Relaxed structures from a DFT study of hexafluoroacetylacetone (enol) adsorbed on bare RuO2(110)

They can include metastable forms and reference structures, such as a clean host or a free molecule. Learned potentials proposed many of the starting structures, and made any amorphous part.

A slab (C5F6H2O74Ru36, net moment 7.1 μB), relaxed in vdW-DF2 with the first 36 atoms held:
123
Lattice="11.6063 0 0 -4.2956 10.7821 0 0 0 30.942" pbc="T T F"
O 0 0 5.157
O 8.956 1.797 5.157
O 6.306 3.593 5.157
O 3.655 5.391 5.157
O 1.006 7.188 5.157
O -1.644 8.985 5.157
O 2.441 0.748 6.425
Ru 4.477 0.898 6.425
Ru 10.28 0.898 6.425
O 6.514 1.049 6.425
O -0.208 2.545 6.425
Ru 1.828 2.695 6.425
Ru 7.63 2.695 6.425
O 3.865 2.846 6.425
O 8.747 4.342 6.425
Ru -0.822 4.493 6.425
Ru 4.981 4.493 6.425
O 1.214 4.642 6.425
O 6.097 6.139 6.425
Ru 2.331 6.29 6.425
Ru 8.134 6.29 6.425
O -1.436 6.44 6.425
O 3.447 7.936 6.425
Ru -0.32 8.086 6.425
Ru 5.483 8.086 6.425
O 7.519 8.237 6.425
O 0.797 9.732 6.425
Ru -2.969 9.883 6.425
Ru 2.833 9.883 6.425
O 4.869 10.034 6.425
O 0 0 7.691
O 8.956 1.797 7.691
O 6.306 3.593 7.691
O 3.655 5.391 7.691
O 1.006 7.188 7.691
O -1.644 8.985 7.691
O 4.479 0.895 8.378
O 1.83 2.695 8.371
O -0.822 4.494 8.369
O 8.134 6.29 8.369
O 5.481 8.084 8.371
O 2.83 9.883 8.377
Ru 5.804 0 9.635
Ru 3.162 1.791 9.63
Ru 0.503 3.594 9.618
Ru -2.147 5.392 9.624
Ru 6.808 7.187 9.619
Ru 4.148 8.99 9.629
Ru 11.604 0 9.693
O 2.033 0.145 9.671
O 6.923 1.649 9.669
Ru 8.957 1.797 9.695
O -0.617 1.944 9.666
O 4.275 3.446 9.669
Ru 6.308 3.593 9.694
O 8.341 3.74 9.669
O 1.621 5.244 9.673
Ru 3.656 5.389 9.693
O 5.689 5.536 9.668
O -1.028 7.041 9.675
Ru 1.004 7.187 9.706
O 3.035 7.335 9.677
O 7.925 8.839 9.666
Ru -1.647 8.984 9.693
O 0.39 9.13 9.68
O 5.275 10.636 9.667
O 4.473 0.898 10.91
O 1.826 2.696 10.882
O -0.824 4.491 10.891
O 8.136 6.29 10.891
O 5.479 8.082 10.882
O 2.84 9.882 10.908
O 11.598 0.002 11.667
O 8.962 1.799 11.671
O 6.315 3.596 11.666
O 3.673 5.375 11.675
O 0.999 7.174 11.69
O -1.676 8.99 11.674
Ru 1.832 2.694 12.8
Ru -0.82 4.491 12.809
Ru 8.134 6.289 12.812
Ru 5.472 8.084 12.8
O 2.448 0.775 12.943
Ru 4.481 0.878 12.869
O 6.501 1.024 12.916
O 3.841 2.821 12.928
O 3.449 7.936 12.922
O 0.791 9.725 12.883
Ru 2.81 9.875 12.864
O 4.852 9.997 12.941
Ru 10.273 0.888 13.028
O -0.189 2.568 12.98
Ru 7.629 2.684 13.015
O 8.764 4.364 12.979
Ru 4.99 4.473 13.024
O 1.205 4.627 12.958
O 6.114 6.162 12.976
Ru 2.359 6.27 12.985
O -1.442 6.423 12.963
Ru -0.351 8.106 12.977
O 7.491 8.211 12.975
Ru -2.986 9.899 13.029
O 8.945 1.776 14.145
O 3.675 5.375 14.104
O -1.669 8.995 14.104
O 11.602 0.004 14.152
O 6.299 3.572 14.153
O 0.989 7.165 14.339
O 4.499 0.942 14.993
H 1.386 7.748 15.01
O 2.771 9.824 15
C 5.211 1.351 15.954
C 2.959 10.642 15.962
F 5.198 9.739 16.105
F 3.52 3.07 16.187
C 6.49 0.949 16.394
C 4.48 2.387 16.873
C 4.174 10.241 16.858
H 6.875 1.483 17.249
F 5.339 3.305 17.414
F 8.965 0.496 17.595
F 3.786 9.252 17.735
F 3.864 1.732 17.913
